Relaxed surfaces of CrNaTe2 (P63mc)

Miller indices refer to the conventional cell with roughly a = 4.1 Å, c = 14.7 Å. A slab's termination, or an adsorbate's site, needn't be the most stable one. Unless it was free, the lattice is the bulk crystal's, which may come from another functional.

A (10-10) slab (6 Cr, 6 Na and 12 Te atoms, net moment 18 μB), relaxed in r2SCAN:
24
Lattice="4.0804 0 0 0 14.637 0 0 0 26.599" pbc="T T F"
Te 2.04 5.884 7.511
Na 0 3.64 8.495
Cr 0 7.13 8.79
Te 2.04 1.468 9.729
Te 2.04 8.763 9.767
Na 0 11.011 10.783
Cr 0 0.238 11.055
Te 0 5.775 11.089
Te 2.04 13.21 11.99
Na 2.04 3.576 12.088
Cr 2.04 7.307 12.146
Te 0 8.852 13.181
Te 0 1.534 13.417
Na 2.04 10.895 14.511
Cr 2.04 14.625 14.453
Te 2.04 5.892 14.609
Cr 0 7.557 15.544
Te 0 13.094 15.51
Na 0 3.692 15.816
Te 2.04 1.444 16.832
Te 2.04 8.787 16.87
Cr 0 14.449 17.809
Na 0 10.959 18.104
Te 2.04 13.202 19.088

A (0001) slab (4 Cr, 4 Na and 8 Te atoms, net moment 12 μB), relaxed in r2SCAN with the first 6 atoms held:
16
Lattice="4.0804 0 0 0 7.0674 0 0 0 29.457" pbc="T T F"
Te 0 0 12.541
Te 2.04 3.534 12.541
Na 0 2.356 14.729
Na 2.04 5.889 14.729
Te 2.04 1.178 16.909
Te 0 4.712 16.909
Na 2.04 1.171 7.808
Te 0 2.383 9.6
Te 2.04 5.859 9.588
Cr 2.04 1.155 11.081
Cr 0 4.734 11.061
Cr 0 2.348 18.37
Cr 2.04 5.898 18.399
Te 2.04 3.496 19.845
Te 0 0.041 19.861
Na 0 4.73 21.574

A (10-12) slab (8 Cr, 8 Na and 16 Te atoms, net moment 24 μB), relaxed in r2SCAN with the first 11 atoms held:
32
Lattice="4.0804 0 0 0 16.2539 0 0 0 27.7708" pbc="T T F"
Te 0 10.827 11.653
Cr 2.04 4.03 12.295
Na 0 7.839 12.826
Te 2.04 1.676 13.774
Na 0 15.454 13.887
Te 0 4.845 13.996
Te 2.04 12.972 13.996
Cr 0 11.132 14.416
Te 2.04 9.291 14.835
Cr 0 2.493 15.477
Na 2.04 6.303 16.008
Na 0 2.21 7.408
Te 2.04 4.709 7.492
Te 2.04 15.955 7.592
Cr 0 14.241 8.251
Te 2.04 12.377 8.457
Cr 0 5.327 9.169
Na 2.04 9.47 9.657
Na 2.04 0.679 10.558
Te 0 3.122 10.671
Te 2.04 6.45 10.736
Te 0 14.487 10.907
Cr 2.04 12.669 11.237
Te 0 0.101 17.017
Te 2.04 3.402 17.097
Na 2.04 13.872 17.095
Te 0 11.37 17.241
Cr 2.04 9.498 17.491
Te 0 7.764 18.104
Cr 2.04 1.221 18.613
Na 0 4.799 19.197
Te 0 1.917 20.243

A (10-11) slab (6 Cr, 6 Na and 12 Te atoms, net moment 18 μB), relaxed in r2SCAN with the first 8 atoms held:
24
Lattice="4.0804 0 0 2.0402 15.0576 0 0 0 24.6724" pbc="T T F"
Te 4.08 4.573 10.845
Na 2.04 2.177 11.478
Na 4.08 9.568 12.051
Te 2.04 14.832 12.11
Cr 2.04 5.732 12.336
Cr 4.08 13.122 12.909
Te 2.04 11.411 13.708
Te 4.08 6.889 13.827
Te 2.04 5.58 7.39
Na 4.08 3.11 7.926
Te 2.04 0.648 8.574
Na 2.04 10.424 8.878
Cr 4.08 6.451 8.953
Cr 2.04 14.168 9.52
Te 4.08 12.326 10.103
Te 2.04 7.779 10.347
Te 2.04 3.688 14.258
Na 4.08 1.346 14.969
Te 4.08 14.07 15.519
Cr 4.08 4.993 15.682
Na 2.04 8.668 16.125
Cr 2.04 12.298 16.208
Te 2.04 5.758 17.24
Te 4.08 10.84 17.215
